Relaxed point defects in HfAl4C4 (P-3m1)

Each is one defect in a periodic cell, named by the atoms that it adds and removes. Nearby atoms may have rearranged, and its site needn't be the most stable one. Unless it was free, the lattice is the bulk crystal's, which may come from another functional.

F in place of one C atom (Al56C55FHf14), relaxed in r2SCAN:
126
Lattice="-8.315 -2.8804 0 1.663 8.6412 0 4.989 14.402 -21.9239" pbc="T T T"
Hf 0 13.439 -20.598
Hf 3.329 13.441 -20.598
Hf -1.663 16.322 -20.603
Hf 1.663 16.323 -20.598
Hf 4.991 16.322 -20.604
Hf 0.001 19.202 -20.62
Hf 3.327 19.201 -20.603
C -1.664 12.481 -19.218
C 1.661 12.481 -19.218
C -0.002 15.364 -19.218
C 3.327 15.362 -19.218
C -1.663 18.242 -19.218
C 1.662 18.242 -19.218
C 4.989 18.242 -19.22
Al -3.322 11.521 -18.333
Al -0.003 11.517 -18.334
Al -1.665 14.401 -18.332
Al 1.662 14.403 -18.333
Al -0.001 17.286 -18.333
Al 3.327 17.282 -18.332
Al 4.991 20.163 -18.333
C -3.326 11.523 -16.392
C 0.001 11.518 -16.393
C 3.328 11.525 -16.393
C -1.664 14.402 -16.392
C 1.659 14.403 -16.393
C 0 17.283 -16.389
C 3.327 17.282 -16.392
Al -3.324 9.604 -16.11
Al 0.001 9.598 -16.11
Al -1.661 12.481 -16.106
Al 1.662 12.482 -16.114
Al -0.004 15.364 -16.11
Al 3.324 15.361 -16.107
Al 4.989 18.245 -16.105
Al -1.663 8.642 -14.264
Al -3.326 11.522 -14.269
Al 0.007 11.516 -14.277
Al 3.327 11.531 -14.277
Al -1.663 14.402 -14.269
Al 1.654 14.399 -14.277
Al 3.326 17.282 -14.269
C -4.989 6.727 -13.902
C -3.325 9.605 -13.88
C 0.002 9.598 -13.88
C -1.658 12.479 -13.901
C 1.663 12.482 -13.888
C -0.004 15.362 -13.88
C 3.321 15.36 -13.902
Al -1.659 6.728 -11.985
Al -4.986 6.78 -12.018
Al -3.323 9.595 -11.985
Al -0.008 9.602 -11.984
Al -1.613 12.45 -12.018
Al 1.663 12.482 -11.993
Al 3.273 15.335 -12.018
C -4.986 8.648 -10.953
C 0.004 11.515 -10.953
C 1.655 14.402 -10.953
C -3.341 5.753 -10.942
C -1.663 8.641 -10.945
C 1.677 8.633 -10.942
C -3.325 11.539 -10.941
Al -4.989 4.801 -10.224
Al -3.33 7.686 -9.974
Al -0.002 7.675 -9.975
Al -1.657 10.563 -9.974
Al 1.675 10.565 -9.98
Al -0.003 13.43 -9.98
Al 3.318 13.451 -9.98
F -4.99 4.801 -8.344
C -1.68 4.776 -8.054
C 1.693 10.559 -8.054
C 3.314 13.469 -8.054
C -3.342 7.68 -8.049
C 0.009 7.668 -8.049
C -1.656 10.576 -8.049
Al -4.99 2.688 -7.551
Al -0.015 5.755 -7.644
Al -3.158 5.857 -7.551
Al -1.663 8.641 -7.649
Al -4.986 8.657 -7.644
Al 1.497 8.738 -7.551
Al 0.012 11.51 -7.644
Al -6.685 1.927 -5.738
Al -1.652 4.768 -5.741
Al -3.336 7.713 -5.746
Al -0.023 7.656 -5.748
Al -1.63 10.554 -5.746
Al 1.686 10.587 -5.741
C -4.986 2.885 -5.563
C -3.331 5.76 -5.564
C 1.667 8.636 -5.564
C -1.65 2.868 -5.524
C -0.017 5.756 -5.524
C -1.663 8.641 -5.531
C -4.985 8.659 -5.524
Al -4.989 4.801 -5.269
Al -6.652 0.003 -3.565
Al -4.987 2.796 -3.556
Al -1.66 2.879 -3.565
Al -3.254 5.804 -3.557
Al -0.003 5.76 -3.565
Al -1.663 8.641 -3.566
Al 1.59 8.681 -3.557
C -4.988 4.801 -2.934
C -6.654 1.914 -2.748
C -3.323 1.913 -2.748
C -0.003 1.925 -2.748
C -1.657 4.801 -2.748
C -3.321 7.686 -2.748
C -0.007 7.681 -2.748
Hf -4.988 0.954 -1.294
Hf -1.67 0.963 -1.294
Hf -6.664 3.834 -1.315
Hf -3.315 3.835 -1.315
Hf 0 3.841 -1.31
Hf -4.99 6.735 -1.315
Hf -1.658 6.726 -1.293
C -6.653 -0.008 -0.018
C -3.327 0 -0.008
C -4.99 2.886 -0.027
C -1.669 2.884 -0.018
C -6.647 5.758 -0.027
C -3.331 5.757 -0.026
C 0.007 5.764 -0.017
